Relaxed point defects in ZrMgN2 (R-3m)

Each is one defect in a periodic cell, named by the atoms that it adds and removes. Nearby atoms may have rearranged, and its site needn't be the most stable one. Unless it was free, the lattice is the bulk crystal's, which may come from another functional.

One N vacancy (Mg15N29Zr15, charge +3), loosely relaxed in r2SCAN:
59
Lattice="4.8206 -6.4941 -5.1275 3.2138 -7.4219 5.1275 -8.0344 -0.9277 -5.1275" pbc="T T T"
Zr -3.196 -7.423 -10.212
Mg -1.432 -8.449 -7.791
Mg -3.219 -5.373 -7.796
N -1.651 -10.171 -6.353
N -0.059 -7.407 -6.351
N -4.808 -4.688 -6.36
Zr 1.646 -6.504 -5.189
Zr -0.02 -9.266 -5.144
Zr -3.212 -3.73 -5.128
Zr -1.476 -6.42 -4.984
N 1.587 -13.93 -3.861
N -0.006 -11.11 -3.933
N 3.222 -11.137 -3.921
N 1.582 -8.358 -3.93
N -1.639 -8.337 -3.929
N 4.832 -8.344 -3.872
N -3.214 -5.607 -3.934
N -0.012 -5.568 -3.896
N 3.207 -5.572 -3.882
N -4.793 -2.806 -3.929
N -1.595 -2.792 -3.922
Mg 3.037 -7.517 -2.663
Mg 3.186 -13.014 -2.578
Mg -1.581 -10.208 -2.55
Mg 1.587 -10.197 -2.599
Mg 4.814 -10.172 -2.567
Mg -3.224 -7.429 -2.568
Mg -4.806 -4.62 -2.556
Mg -1.601 -4.602 -2.55
Mg -3.198 -1.871 -2.587
Mg 0.015 -7.445 -2.543
Mg 1.64 -4.668 -2.547
N 1.606 -12.104 -1.225
N 4.821 -12.064 -1.23
N -3.224 -9.288 -1.216
N 0.001 -9.285 -1.239
N 3.243 -9.258 -1.223
N -4.827 -6.493 -1.22
N -1.6 -6.496 -1.223
N 1.661 -6.487 -1.23
N -3.223 -3.714 -1.239
N -0.003 -3.708 -1.226
N -1.62 -0.93 -1.231
Zr 6.445 -11.172 -0.057
Zr 3.189 -11.127 -0.067
Zr 1.588 -2.755 -0.051
Zr -1.574 -8.359 -0.022
Zr 1.615 -8.344 0.01
Zr -3.218 -5.559 -0.025
Zr -0.056 -5.578 -0.008
Zr -1.622 -2.801 -0.02
Zr 4.817 -8.503 0.142
Zr 3.068 -5.49 0.139
N 4.815 -10.197 1.228
N 0.007 -7.43 1.21
N 3.239 -7.408 1.198
N 1.623 -4.648 1.243
Mg 3.177 -9.293 2.585
Mg 1.585 -6.518 2.581

One N vacancy (Mg15N29Zr15, charge +1), relaxed in r2SCAN:
59
Lattice="4.8206 -6.4941 -5.1275 3.2138 -7.4219 5.1275 -8.0344 -0.9277 -5.1275" pbc="T T T"
Zr -3.204 -7.426 -10.242
Mg -1.564 -8.384 -7.721
Mg -3.223 -5.515 -7.722
N -1.622 -10.196 -6.357
N -0.021 -7.415 -6.351
N -4.818 -4.655 -6.358
Zr 1.623 -6.5 -5.155
Zr -0.009 -9.275 -5.134
Zr -1.543 -6.463 -5.07
Zr -3.217 -3.723 -5.131
N 1.607 -13.92 -3.908
N -0.002 -11.135 -3.912
N 3.214 -11.138 -3.912
N 1.605 -8.352 -3.909
N 4.825 -8.356 -3.902
N -1.617 -8.347 -3.921
N -3.213 -5.585 -3.922
N -0.011 -5.576 -3.903
N 3.202 -5.563 -3.896
N -4.815 -2.79 -3.912
N -1.601 -2.79 -3.912
Mg 3.203 -13.001 -2.571
Mg -1.592 -10.214 -2.561
Mg 1.597 -10.206 -2.58
Mg 4.815 -10.191 -2.567
Mg -3.215 -7.424 -2.574
Mg 0.009 -7.432 -2.559
Mg 3.162 -7.445 -2.591
Mg 1.627 -4.655 -2.563
Mg -4.819 -4.624 -2.56
Mg -1.605 -4.625 -2.559
Mg -3.211 -1.865 -2.578
N 1.609 -12.078 -1.222
N 4.82 -12.066 -1.234
N -3.22 -9.283 -1.23
N -0.001 -9.281 -1.237
N 3.226 -9.278 -1.22
N -4.827 -6.495 -1.231
N -1.605 -6.493 -1.234
N 1.621 -6.493 -1.224
N -3.219 -3.711 -1.235
N -0.006 -3.711 -1.233
N -1.613 -0.926 -1.228
Zr 6.435 -11.153 -0.028
Zr 3.202 -11.133 -0.029
Zr -1.599 -8.355 -0.009
Zr 1.607 -8.349 -0.006
Zr -3.219 -5.57 -0.012
Zr -0.027 -5.571 -0.013
Zr -1.618 -2.792 -0.004
Zr 1.592 -2.773 -0.028
Zr 4.82 -8.423 0.066
Zr 3.147 -5.533 0.067
N 4.824 -10.198 1.216
N 0.002 -7.428 1.216
N 3.229 -7.417 1.205
N 1.618 -4.647 1.217
Mg 3.193 -9.288 2.572
Mg 1.592 -6.508 2.569

One Mg vacancy (Mg14N30Zr15, charge -2), loosely relaxed in r2SCAN:
59
Lattice="4.8206 -6.4941 -5.1275 3.2138 -7.4219 5.1275 -8.0344 -0.9277 -5.1275" pbc="T T T"
Mg -1.61 -8.342 -7.697
Mg -3.214 -5.573 -7.696
N -1.616 -10.201 -6.352
N 0.004 -7.412 -6.372
N -4.828 -4.645 -6.357
N -3.211 -7.42 -6.332
Zr 0.002 -9.281 -5.16
Zr -3.228 -3.708 -5.153
Zr -1.611 -12.055 -5.105
Zr -1.636 -6.51 -5.057
Zr 1.606 -6.497 -5.133
Zr -6.417 -3.711 -5.111
Zr -3.218 -9.243 -5.044
Zr -4.793 -6.506 -5.044
N -1.529 -8.391 -3.979
N -3.203 -5.481 -3.976
N 1.599 -13.916 -3.933
N 0.009 -11.135 -3.913
N 3.215 -11.12 -3.901
N 1.624 -8.351 -3.923
N 4.814 -8.353 -3.894
N -0.005 -5.573 -3.893
N 3.206 -5.574 -3.894
N -4.817 -2.774 -3.909
N -1.609 -2.786 -3.922
Mg 3.195 -13 -2.574
Mg -1.623 -10.177 -2.568
Mg 1.604 -10.223 -2.598
Mg -0.03 -7.418 -2.574
Mg 3.229 -7.408 -2.565
Mg -4.806 -4.665 -2.569
Mg -1.617 -4.659 -2.568
Mg -3.223 -1.844 -2.605
Mg 4.822 -10.187 -2.537
Mg 1.614 -4.648 -2.534
N -0.029 -9.259 -1.281
N -3.197 -3.728 -1.264
N 1.611 -12.057 -1.242
N 4.803 -12.061 -1.213
N -3.225 -9.361 -1.162
N 3.211 -9.286 -1.235
N -4.901 -6.45 -1.157
N -1.531 -6.452 -1.167
N 1.61 -6.486 -1.227
N 0.001 -3.706 -1.217
N -1.605 -0.921 -1.247
Zr -4.795 -8.337 -0.082
Zr -1.636 -8.333 -0.093
Zr -3.209 -5.6 -0.094
Zr 3.2 -11.12 -0.012
Zr 1.604 -8.343 -0.033
Zr -0.001 -5.57 0.023
Zr -1.594 -2.793 0.002
N 3.138 -7.462 1.154
N -0.004 -7.427 1.218
N 4.802 -10.185 1.255
N 1.634 -4.655 1.271
Mg 3.222 -9.255 2.557
Mg 1.637 -6.497 2.563

One Zr vacancy (Mg15N30Zr14, charge -4), relaxed in r2SCAN:
59
Lattice="4.8206 -6.4941 -5.1275 3.2138 -7.4219 5.1275 -8.0344 -0.9277 -5.1275" pbc="T T T"
Mg -1.685 -8.305 -7.762
Mg -3.212 -5.654 -7.768
N -3.226 -7.424 -6.382
N -4.801 -4.656 -6.353
N -1.615 -10.18 -6.348
N -0.03 -7.425 -6.348
Zr 0.014 -9.286 -5.187
Zr -3.226 -3.711 -5.172
Zr -1.538 -12.17 -5.133
Zr -4.835 -6.464 -5.132
Zr -1.572 -6.498 -5.123
Zr 1.74 -6.5 -5.134
N 0.006 -11.147 -3.895
N 3.23 -11.14 -3.891
N -1.591 -8.349 -3.921
N 1.623 -8.345 -3.894
N -3.222 -5.554 -3.928
N -0.046 -5.557 -3.881
N -4.83 -2.773 -3.904
N -1.622 -2.787 -3.919
N 1.744 -13.842 -3.836
N 4.824 -8.502 -3.835
N 3.072 -5.49 -3.827
Mg 3.234 -12.987 -2.559
Mg -1.586 -10.222 -2.578
Mg 1.638 -10.212 -2.583
Mg 4.833 -10.223 -2.563
Mg 0 -7.421 -2.567
Mg 3.286 -7.381 -2.636
Mg -4.836 -4.618 -2.571
Mg 1.584 -4.619 -2.555
Mg -3.237 -1.854 -2.576
Mg -3.286 -7.457 -2.499
Mg -1.64 -4.63 -2.55
N -3.074 -9.351 -1.307
N 0.043 -9.284 -1.252
N -4.827 -6.339 -1.3
N -1.746 -0.998 -1.298
N 1.62 -12.055 -1.215
N 4.827 -12.068 -1.23
N 3.219 -9.287 -1.205
N -1.624 -6.496 -1.24
N 1.589 -6.492 -1.212
N -3.232 -3.701 -1.243
N -0.008 -3.694 -1.239
Zr 3.224 -11.13 0.038
Zr 4.832 -8.378 -0.002
Zr -1.742 -8.341 -0.001
Zr 1.57 -8.343 -0.01
Zr -3.264 -5.643 -0.005
Zr -1.559 -2.704 -0.003
Zr 1.536 -2.672 -0.001
Zr -0.016 -5.555 0.053
N 4.799 -10.186 1.22
N 0.028 -7.415 1.214
N 3.225 -7.417 1.249
N 1.613 -4.661 1.214
Mg 3.21 -9.186 2.635
Mg 1.683 -6.536 2.628

One interstitial N atom (Mg15N31Zr15, charge +1, atomic moments summing to 1.4 μB), loosely relaxed in r2SCAN:
61
Lattice="4.8206 -6.4941 -5.1275 3.2138 -7.4219 5.1275 -8.0344 -0.9277 -5.1275" pbc="T T T"
Zr -3.215 -7.403 -10.209
Mg -3.191 -5.311 -7.772
Mg -1.464 -8.418 -7.728
N -3.777 -7.039 -6.906
N -1.596 -10.205 -6.345
N -2.837 -7.652 -6.325
N 0.012 -7.401 -6.346
N -4.847 -4.557 -6.342
Zr 1.635 -6.478 -5.186
Zr -6.441 -3.666 -5.165
Zr 0.006 -9.258 -5.13
Zr -3.224 -3.683 -5.126
Zr -1.507 -6.442 -5.001
N 3.154 -5.516 -4.016
N 1.613 -13.886 -3.911
N 0.009 -11.095 -3.916
N 3.205 -11.107 -3.913
N -1.593 -8.343 -3.867
N 1.598 -8.342 -3.91
N 4.809 -8.331 -3.903
N -3.215 -5.571 -3.925
N 0.004 -5.542 -3.895
N -4.81 -2.772 -3.901
N -1.599 -2.769 -3.908
Mg 3.198 -12.976 -2.569
Mg 1.604 -10.18 -2.583
Mg 4.815 -10.161 -2.569
Mg 3.036 -7.518 -2.636
Mg -4.81 -4.611 -2.551
Mg 1.615 -4.625 -2.584
Mg -3.2 -1.84 -2.574
Mg -1.587 -10.171 -2.532
Mg -3.223 -7.407 -2.548
Mg -0.002 -7.421 -2.535
Mg -1.601 -4.585 -2.55
N 4.803 -12.031 -1.259
N 1.599 -12.061 -1.212
N 0.004 -9.258 -1.218
N -3.227 -9.245 -1.221
N 3.229 -9.246 -1.212
N -4.816 -6.474 -1.243
N -1.614 -6.473 -1.225
N 1.557 -6.481 -1.21
N -3.214 -3.69 -1.238
N -0.012 -3.685 -1.231
N -1.607 -0.913 -1.241
Zr 6.441 -11.149 -0.066
Zr 3.198 -11.105 -0.041
Zr -1.612 -8.327 0.002
Zr 1.602 -8.326 0.001
Zr -3.207 -5.542 -0.027
Zr -0.025 -5.547 -0.01
Zr -1.604 -2.773 -0.012
Zr 4.841 -8.44 0.143
Zr 3.139 -5.505 0.087
N 4.819 -10.205 1.234
N 0 -7.403 1.219
N 3.234 -7.391 1.208
N 1.618 -4.62 1.209
Mg 3.18 -9.267 2.588
Mg 1.594 -6.493 2.565

One interstitial N atom (Mg15N31Zr15, charge +3), loosely relaxed in r2SCAN:
61
Lattice="4.8206 -6.4941 -5.1275 3.2138 -7.4219 5.1275 -8.0344 -0.9277 -5.1275" pbc="T T T"
Mg -1.603 -8.344 -7.69
Mg -3.197 -5.557 -7.697
N 0.005 -7.422 -6.358
N -4.85 -4.696 -6.358
N -1.656 -10.194 -6.349
N -3.248 -7.45 -6.333
Zr -3.142 -9.329 -5.201
Zr -4.839 -6.42 -5.213
Zr 0.043 -14.817 -5.086
Zr -1.604 -12.069 -5.058
Zr 3.207 -9.394 -5.074
Zr 0.026 -9.263 -5.118
Zr -1.668 -6.522 -5.141
Zr 1.489 -6.438 -5.072
Zr -6.435 -3.696 -5.061
Zr -3.209 -3.73 -5.12
N 1.621 -8.334 -3.955
N 1.568 -13.915 -3.929
N -0.008 -11.134 -3.896
N 3.197 -11.088 -3.919
N -1.629 -8.366 -3.915
N 4.779 -8.338 -3.936
N -3.245 -5.609 -3.922
N 0.022 -5.603 -3.919
N 3.2 -5.607 -3.94
N -1.637 -2.909 -3.95
N -4.844 -2.798 -3.892
Mg 3.179 -12.998 -2.574
Mg -1.584 -10.199 -2.562
Mg 1.573 -10.223 -2.559
Mg 4.762 -10.164 -2.556
Mg -0.027 -7.441 -2.559
Mg 3.18 -7.442 -2.571
Mg -1.621 -4.662 -2.572
Mg 1.605 -4.704 -2.559
Mg -4.817 -4.626 -2.568
Mg -3.311 -1.893 -2.599
Mg -3.161 -7.401 -2.524
N 1.582 -12.083 -1.248
N 4.782 -12.055 -1.218
N -3.208 -9.325 -1.209
N -0.001 -9.284 -1.216
N 3.185 -9.267 -1.2
N -4.852 -6.455 -1.213
N -1.635 -6.497 -1.246
N 1.599 -6.526 -1.199
N -3.217 -3.689 -1.232
N -0.023 -3.736 -1.221
Zr 3.167 -11.116 -0.043
Zr -1.619 -8.356 -0.012
Zr 1.527 -8.397 0.021
Zr -3.25 -5.57 -0.037
Zr -0.012 -5.615 -0.035
N 4.825 -10.216 1.217
N -0.126 -7.38 1.182
N 1.604 -4.636 1.213
N 3.226 -7.444 1.57
N 2.148 -8.035 2.105
Mg 3.505 -9.581 2.641
Mg 1.46 -6.098 2.63
N 1.862 -8.199 3.413

One interstitial N atom (Mg15N31Zr15, charge -1), loosely relaxed in r2SCAN:
61
Lattice="4.8206 -6.4941 -5.1275 3.2138 -7.4219 5.1275 -8.0344 -0.9277 -5.1275" pbc="T T T"
Mg -1.28 -8.439 -7.869
Mg -3.293 -5.486 -7.687
N -2.466 -7.91 -6.565
N -1.501 -10.329 -6.352
N 0.153 -7.449 -6.379
N -4.867 -4.586 -6.351
N -3.574 -7.211 -6.255
Zr -0.023 -9.276 -5.155
Zr -1.682 -6.521 -5.152
Zr 1.593 -12.057 -5.106
Zr 3.197 -9.267 -5.113
Zr 1.563 -6.502 -5.126
Zr 4.795 -6.495 -5.071
Zr -3.241 -3.708 -5.13
N 1.649 -13.917 -3.928
N -0.007 -11.127 -3.88
N 3.19 -11.122 -3.882
N 4.819 -8.371 -3.931
N -1.633 -8.335 -3.862
N 1.592 -8.346 -3.882
N -0.022 -5.562 -3.912
N 3.226 -5.578 -3.858
N -4.773 -2.798 -3.949
N -1.612 -2.777 -3.911
N -3.242 -5.53 -3.839
Mg 3.214 -13.002 -2.563
Mg -1.632 -10.186 -2.57
Mg 1.59 -10.191 -2.571
Mg 4.842 -10.178 -2.559
Mg -0.031 -7.403 -2.57
Mg 3.117 -7.398 -2.559
Mg -1.626 -4.641 -2.566
Mg 1.586 -4.636 -2.559
Mg -3.147 -1.847 -2.556
Mg -3.248 -7.419 -2.538
Mg -4.795 -4.667 -2.528
N 1.586 -12.092 -1.233
N 4.802 -12.06 -1.213
N -3.219 -9.269 -1.229
N 0.003 -9.269 -1.23
N 3.218 -9.243 -1.233
N -4.819 -6.513 -1.193
N -1.627 -6.484 -1.226
N 1.522 -6.478 -1.207
N -3.209 -3.71 -1.212
N -0.022 -3.706 -1.233
N -1.595 -0.926 -1.205
Zr -1.613 -8.326 -0.064
Zr 3.211 -11.132 0.005
Zr 6.403 -11.105 -0.002
Zr 1.592 -8.326 0.009
Zr 4.788 -8.294 -0.009
Zr -0.031 -5.553 0.014
Zr 1.573 -2.768 -0.044
Zr 3.135 -5.522 0.111
N 4.801 -10.198 1.221
N -0.005 -7.416 1.221
N 3.156 -7.415 1.292
N 1.539 -4.605 1.263
Mg 3.2 -9.25 2.562
Mg 1.589 -6.513 2.605

One interstitial N atom (Mg15N31Zr15, charge -3), loosely relaxed in r2SCAN:
61
Lattice="4.8206 -6.4941 -5.1275 3.2138 -7.4219 5.1275 -8.0344 -0.9277 -5.1275" pbc="T T T"
Mg -1.683 -8.381 -7.701
Mg -3.216 -5.561 -7.689
N -1.636 -10.214 -6.353
N -3.219 -7.426 -6.363
N -4.82 -4.655 -6.389
N -0.012 -7.423 -6.342
Zr -0.003 -9.292 -5.107
Zr -1.603 -6.499 -5.134
Zr 1.61 -6.479 -5.094
Zr -3.196 -3.669 -5.068
N 1.586 -13.91 -3.894
N 0.009 -11.143 -3.941
N 3.157 -11.082 -3.909
N -1.628 -8.345 -3.937
N 1.59 -8.345 -3.93
N 4.733 -8.328 -3.902
N -3.208 -5.569 -3.903
N 0.02 -5.64 -3.916
N 3.212 -5.563 -3.905
N -1.22 -3 -3.851
N -5.206 -2.933 -3.839
Mg 3.209 -12.929 -2.591
Mg -1.58 -10.196 -2.566
Mg 1.574 -10.18 -2.586
Mg 4.819 -10.197 -2.601
Mg -0.004 -7.468 -2.566
Mg 3.186 -7.435 -2.555
Mg -1.556 -4.657 -2.591
Mg -4.875 -4.632 -2.588
Mg 1.609 -4.633 -2.593
Mg -3.197 -7.43 -2.545
Mg -3.235 -1.837 -2.272
N -0.009 -9.288 -1.449
N 1.611 -12.074 -1.262
N -3.229 -9.273 -1.252
N 3.219 -9.275 -1.253
N -1.619 -6.493 -1.26
N 1.615 -6.495 -1.258
N -0.055 -3.685 -1.275
N 4.89 -12.077 -1.246
N -4.811 -6.5 -1.248
N -3.257 -3.71 -1.231
N -1.61 -0.919 -1.229
Zr 3.211 -11.132 -0.094
Zr 0.016 -5.584 -0.075
Zr 1.628 -2.805 -0.071
Zr 6.416 -11.133 -0.013
Zr 4.811 -8.36 0.007
Zr -3.205 -5.578 -0.023
Zr 3.199 -5.567 0
Zr -1.562 -2.806 0.007
Zr -1.551 -8.39 0.113
Zr 1.57 -8.393 0.079
N 0.034 -9.315 0.984
N 4.903 -10.191 1.219
N 3.218 -7.43 1.23
N 1.637 -4.655 1.186
N -0.049 -7.034 1.283
Mg 3.254 -9.32 2.547
Mg 1.583 -6.458 2.545
Zr 3.229 -7.436 5.097

One interstitial N atom (Mg15N31Zr15, charge +2, atomic moments summing to 0.7 μB), loosely relaxed in r2SCAN:
61
Lattice="4.8206 -6.4941 -5.1275 3.2138 -7.4219 5.1275 -8.0344 -0.9277 -5.1275" pbc="T T T"
Zr -3.197 -7.398 -10.213
Mg -1.422 -8.422 -7.758
N -3.692 -6.917 -6.882
N -2.935 -7.744 -6.434
N -0.003 -7.397 -6.351
N -1.606 -10.204 -6.342
N -4.846 -4.572 -6.337
Zr 1.63 -6.491 -5.185
Zr 0 -9.264 -5.136
Zr -3.226 -3.695 -5.124
Zr -1.504 -6.433 -5.017
N 1.618 -13.881 -3.911
N 0.008 -11.073 -3.929
N 3.213 -11.108 -3.91
N -1.62 -8.332 -3.895
N 1.59 -8.336 -3.914
N 4.814 -8.328 -3.895
N -3.22 -5.584 -3.934
N -0.02 -5.562 -3.901
N 3.187 -5.539 -3.943
N -4.801 -2.769 -3.908
N -1.598 -2.774 -3.907
Mg 0.062 -12.669 -2.676
Mg 3.202 -12.977 -2.577
Mg 1.609 -10.162 -2.585
Mg 4.815 -10.152 -2.562
Mg 3.03 -7.518 -2.627
Mg -3.223 -7.403 -2.555
Mg -4.807 -4.604 -2.554
Mg -1.605 -4.588 -2.554
Mg 1.63 -4.63 -2.558
Mg -3.191 -1.847 -2.58
Mg -1.586 -10.177 -2.528
Mg 0.001 -7.415 -2.543
N 1.608 -12.062 -1.22
N 4.816 -12.047 -1.238
N -3.221 -9.253 -1.22
N 0.001 -9.257 -1.23
N 3.228 -9.25 -1.211
N -4.824 -6.471 -1.236
N -1.605 -6.469 -1.238
N 1.586 -6.48 -1.211
N -3.221 -3.69 -1.246
N -0.017 -3.687 -1.23
N -1.611 -0.909 -1.234
Zr 6.436 -11.147 -0.067
Zr 3.196 -11.109 -0.042
Zr -1.599 -8.316 -0.006
Zr 1.598 -8.328 0.004
Zr -3.2 -5.541 -0.037
Zr -0.043 -5.55 -0.011
Zr -1.61 -2.778 -0.009
Zr 1.585 -2.732 -0.039
Zr 3.093 -5.492 0.126
Zr 4.83 -8.469 0.177
N 0.002 -7.403 1.222
N 3.234 -7.391 1.216
N 1.605 -4.618 1.233
N 4.811 -10.228 1.253
Mg 3.168 -9.278 2.598
Mg 1.583 -6.506 2.582

One interstitial Zr atom (Mg15N30Zr16, charge +4), loosely relaxed in r2SCAN:
61
Lattice="4.8206 -6.4941 -5.1275 3.2138 -7.4219 5.1275 -8.0344 -0.9277 -5.1275" pbc="T T T"
Mg -1.705 -8.324 -7.672
Mg -3.199 -5.565 -7.692
N -1.608 -10.196 -6.326
N -3.235 -7.423 -6.347
N -0.041 -7.42 -6.32
N -4.815 -4.64 -6.339
Zr -3.169 -9.287 -5.161
Zr -4.804 -6.456 -5.16
Zr -3.229 -3.739 -5.157
Zr 0.03 -14.815 -5.097
Zr 3.197 -9.302 -5.074
Zr -1.625 -6.481 -5.15
Zr 1.565 -6.481 -5.071
Zr -1.583 -12.044 -5.036
Zr -0.024 -9.286 -5.007
Zr -6.418 -3.71 -5.028
N 1.627 -13.927 -3.919
N 3.231 -11.152 -3.925
N 0.02 -11.147 -3.877
N -1.647 -8.344 -3.898
N 1.602 -8.347 -3.883
N 4.823 -8.335 -3.896
N -3.238 -5.555 -3.924
N 3.232 -5.566 -3.897
N -0.017 -5.544 -3.913
N -4.852 -2.804 -3.919
N -1.592 -2.781 -3.925
Mg 3.3 -7.359 -2.661
Mg 3.21 -13.003 -2.56
Mg 1.627 -10.344 -2.642
Mg 4.78 -10.131 -2.566
Mg -3.221 -7.424 -2.565
Mg -0.122 -7.345 -2.638
Mg 1.659 -4.71 -2.57
Mg -1.612 -4.624 -2.562
Mg -1.529 -10.209 -2.543
Mg -4.792 -4.657 -2.542
Mg -3.79 -2.138 -2.407
N -0.036 -9.297 -1.302
N 3.248 -9.299 -1.321
N 1.602 -6.453 -1.316
N 1.605 -12.054 -1.229
N 4.809 -12.037 -1.202
N -3.184 -9.28 -1.21
N -4.816 -6.475 -1.23
N -1.603 -6.497 -1.226
N -3.242 -3.712 -1.208
N 0.011 -3.726 -1.204
N -1.616 -0.922 -1.062
Zr 1.62 -8.35 -0.586
Zr 3.237 -11.167 -0.042
Zr -1.629 -8.356 -0.032
Zr -3.203 -5.578 -0.029
Zr -0.015 -5.533 -0.041
N 4.875 -10.236 1.209
N 3.178 -7.451 1.205
N 0.021 -7.43 1.239
N 1.602 -4.596 1.208
Zr 1.599 -8.378 2.085
Mg 3.764 -9.593 2.695
Mg 1.573 -5.897 2.691

N in place of one Mg atom (Mg14N31Zr15, charge +1), loosely relaxed in r2SCAN:
60
Lattice="4.8206 -6.4941 -5.1275 3.2138 -7.4219 5.1275 -8.0344 -0.9277 -5.1275" pbc="T T T"
Mg -1.602 -8.355 -7.692
Mg -3.204 -5.585 -7.696
N -1.611 -10.214 -6.353
N 0 -7.418 -6.355
N -3.212 -7.42 -6.317
N -4.792 -4.693 -6.318
Zr -3.25 -3.634 -5.191
Zr 0.036 -9.305 -5.131
Zr -3.21 -9.239 -5.071
Zr -1.534 -6.587 -5.126
Zr 1.664 -6.492 -5.119
Zr -7.974 -1.012 -5.136
N -1.519 -8.404 -3.984
N 1.606 -13.914 -3.939
N 0.031 -11.183 -3.948
N 3.217 -11.131 -3.895
N 1.641 -8.353 -3.912
N 4.837 -8.332 -3.902
N -0.011 -5.589 -3.891
N 3.256 -5.553 -3.949
N -4.804 -2.787 -3.903
N -1.621 -2.844 -3.929
N -3.387 -5.733 -3.54
Mg 3.23 -13.033 -2.561
Mg -1.638 -10.151 -2.568
Mg 1.629 -10.207 -2.588
Mg 3.227 -7.463 -2.573
Mg -0.036 -7.415 -2.582
N -3.641 -6.675 -2.58
Mg -4.913 -4.487 -2.571
Mg -3.213 -1.86 -2.602
Mg 4.82 -10.205 -2.537
Mg 1.597 -4.658 -2.545
Mg -1.529 -4.633 -2.504
N -4.572 -6.415 -1.607
N -0.034 -9.338 -1.263
N 1.583 -12.101 -1.182
N 4.86 -12.064 -1.219
N -3.22 -9.373 -1.155
N 3.204 -9.315 -1.236
N 1.62 -6.51 -1.236
N -3.158 -3.702 -1.234
N 0.02 -3.716 -1.222
N -1.574 -0.908 -1.243
N -1.507 -6.453 -1.131
Zr -1.638 -8.325 -0.08
Zr 3.171 -11.16 -0.025
Zr 1.607 -8.378 -0.022
Zr 0.015 -5.586 0.044
Zr 3.156 -5.641 -0.027
Zr -3.122 -5.549 0.012
Zr -1.592 -2.782 -0.032
Zr 1.622 -2.826 0.003
Zr 6.356 -11.075 0.064
N 3.119 -7.506 1.122
N 4.863 -10.223 1.234
N -0.003 -7.45 1.226
N 1.613 -4.662 1.25
Mg 1.576 -6.549 2.501
Mg 3.247 -9.246 2.566

N in place of one Mg atom (Mg14N31Zr15, charge +3), loosely relaxed in r2SCAN:
60
Lattice="4.8206 -6.4941 -5.1275 3.2138 -7.4219 5.1275 -8.0344 -0.9277 -5.1275" pbc="T T T"
Mg -1.609 -8.346 -7.69
Mg -3.205 -5.584 -7.699
N 0.001 -7.433 -6.374
N -1.619 -10.242 -6.339
N -3.208 -7.424 -6.329
N -4.788 -4.691 -6.336
Zr -3.237 -3.596 -5.269
Zr -1.485 -6.605 -5.194
Zr -6.39 -3.761 -5.156
Zr 0.031 -9.325 -5.097
Zr -3.233 -9.216 -5.074
Zr 1.676 -6.483 -5.11
Zr 1.743 -12.015 -5.01
N -1.53 -8.389 -3.987
N 1.608 -13.923 -3.93
N 0.029 -11.19 -3.944
N 3.235 -11.141 -3.877
N 1.648 -8.372 -3.925
N 4.84 -8.355 -3.894
N -0.02 -5.596 -3.897
N 3.258 -5.563 -3.945
N -4.774 -2.801 -3.917
N -1.633 -2.843 -3.932
N -3.259 -5.864 -3.499
Mg 3.26 -13.04 -2.551
Mg 1.652 -10.174 -2.582
Mg -1.66 -10.112 -2.574
Mg 3.214 -7.502 -2.581
Mg -0.045 -7.412 -2.593
N -3.804 -6.364 -2.569
Mg 1.577 -4.657 -2.566
Mg -5.01 -4.337 -2.571
Mg -3.222 -1.881 -2.612
Mg 4.831 -10.216 -2.517
Mg -1.455 -4.599 -2.486
N -4.508 -6.614 -1.646
N -0.03 -9.32 -1.289
N 1.618 -6.512 -1.261
N -3.185 -3.768 -1.251
N 1.588 -12.104 -1.197
N 4.867 -12.066 -1.211
N -3.222 -9.356 -1.154
N 3.204 -9.309 -1.239
N 0.034 -3.723 -1.216
N -1.567 -0.922 -1.225
N -1.522 -6.449 -1.136
Zr -1.645 -8.307 -0.076
Zr 3.114 -5.661 -0.123
Zr -1.598 -2.781 -0.056
Zr 3.149 -11.159 -0.03
Zr 1.62 -8.387 0.004
Zr 0.019 -5.594 0.04
Zr 6.302 -11.061 0.128
Zr 0.062 -0.141 0.069
N 3.129 -7.474 1.14
N -0.006 -7.452 1.227
N 4.839 -10.21 1.263
N 1.686 -4.669 1.269
Mg 1.503 -6.592 2.488
Mg 3.254 -9.227 2.579

N in place of one Mg atom (Mg14N31Zr15, charge -1, atomic moments summing to 1.4 μB), loosely relaxed in r2SCAN:
60
Lattice="4.8206 -6.4941 -5.1275 3.2138 -7.4219 5.1275 -8.0344 -0.9277 -5.1275" pbc="T T T"
Mg -1.647 -8.357 -7.695
Mg -3.241 -5.602 -7.695
N -1.633 -10.208 -6.373
N -0.004 -7.427 -6.391
N -4.838 -4.657 -6.375
N -3.221 -7.428 -6.337
Zr -0.027 -9.273 -5.216
Zr 1.598 -6.495 -5.154
Zr -3.23 -3.736 -5.209
Zr 1.511 -12.065 -5.148
Zr -3.223 -9.257 -5.052
Zr -4.787 -6.523 -5.073
Zr -1.629 -6.512 -5.055
N 1.603 -13.92 -3.956
N -1.519 -8.413 -4.009
N -3.22 -5.468 -4.015
N 0.016 -11.156 -3.935
N 3.198 -11.148 -3.915
N 1.615 -8.364 -3.942
N 4.795 -8.367 -3.901
N -0.017 -5.582 -3.901
N 3.189 -5.592 -3.901
N -4.827 -2.762 -3.934
N -1.623 -2.783 -3.938
Mg 3.18 -13.009 -2.579
Mg -1.644 -10.176 -2.585
Mg 1.599 -10.221 -2.606
Mg 0.098 -7.479 -2.638
Mg 3.23 -7.421 -2.576
Mg -4.813 -4.7 -2.581
Mg -1.606 -4.531 -2.631
Mg -3.222 -1.85 -2.618
Mg 4.805 -10.179 -2.534
Mg 1.597 -4.666 -2.544
N -2.447 -6.95 -1.781
N 1.594 -12.061 -1.261
N -0.064 -9.247 -1.299
N -1.396 -6.39 -1.292
N -3.204 -3.771 -1.282
N -1.617 -0.936 -1.255
N 4.78 -12.069 -1.223
N -3.26 -9.432 -1.158
N 3.19 -9.294 -1.242
N 1.597 -6.492 -1.23
N -0.014 -3.733 -1.217
N -4.99 -6.459 -1.149
Zr 3.19 -11.128 -0.036
Zr 6.387 -11.141 0.016
Zr -1.655 -8.43 -0.029
Zr 1.589 -8.348 -0.037
Zr -1.607 -2.811 0.001
Zr 1.588 -2.802 -0.008
Zr 0.053 -5.556 0.086
N 3.127 -7.471 1.143
N 4.78 -10.189 1.243
N -0.029 -7.434 1.209
N 1.61 -4.682 1.267
Mg 3.219 -9.257 2.548
Mg 1.635 -6.509 2.568
Zr 3.216 -7.413 5.03
